Relaxed structures: CsNa2CuS2

Films of CsNa2CuS2 with (100) faces were cut to different thicknesses. Each has the bulk's composition, and bare surfaces. The in-plane lattice was held at the bulk's, and all atoms relaxed.

The (100) surface of CsNa2CuS2 (I4/mmm), 4.9 Å film, relaxed in PBEsol (VASP):
12
Lattice="13.5221 0 0 0 4.9265 0 0 0 15.4635" pbc="T T F"
Na 3.006 0 6.447
Na 10.59 0 6.49
Cu 0.031 2.463 6.535
Cs 6.819 2.463 6.778
S 2.104 2.463 6.856
S 11.486 2.463 6.896
S 4.725 0 8.568
S 8.865 0 8.608
Cs 0.057 0 8.686
Cu 6.792 0 8.929
Na 3.829 2.463 8.973
Na 9.767 2.463 9.017

The (100) surface of CsNa2CuS2 (I4/mmm), 7.4 Å film, relaxed in PBEsol (VASP):
18
Lattice="13.5221 0 0 0 4.9265 0 0 0 17.9269" pbc="T T F"
S 11.087 2.463 6.309
Cu 13.206 2.463 6.45
Na 2.835 0 6.477
Na 10.791 0 6.462
S 1.788 2.463 6.737
Cs 7.638 2.463 6.728
Cs 0.315 0 8.963
S 4.637 0 8.963
Cu 6.727 0 8.963
S 8.863 0 8.963
Na 3.415 2.463 8.963
Na 10.502 2.463 8.963
S 1.788 2.463 11.19
Cs 7.638 2.463 11.199
Na 2.835 0 11.45
Na 10.791 0 11.465
Cu 13.206 2.463 11.477
S 11.087 2.463 11.618

The (100) surface of CsNa2CuS2 (I4/mmm), 9.9 Å film, relaxed in PBEsol (VASP):
24
Lattice="13.5221 0 0 0 4.9265 0 0 0 20.3904" pbc="T T F"
Na 2.982 0 6.407
Cu 13.517 2.463 6.416
Na 10.589 0 6.463
S 2.093 2.463 6.634
S 11.419 2.463 6.641
Cs 6.9 2.463 6.932
Cs 0.072 0 8.747
S 4.708 0 8.776
S 8.889 0 8.857
Na 3.381 2.463 8.992
Cu 6.792 0 9.061
Na 10.25 2.463 9.062
Na 3.489 0 11.328
Cu 0.031 2.463 11.33
Na 10.142 0 11.398
S 2.128 2.463 11.534
Cs 6.833 2.463 11.644
S 11.469 2.463 11.615
Cs 0.139 0 13.459
S 4.658 0 13.75
S 8.854 0 13.756
Na 3.828 2.463 13.928
Cu 6.755 0 13.974
Na 9.743 2.463 13.983
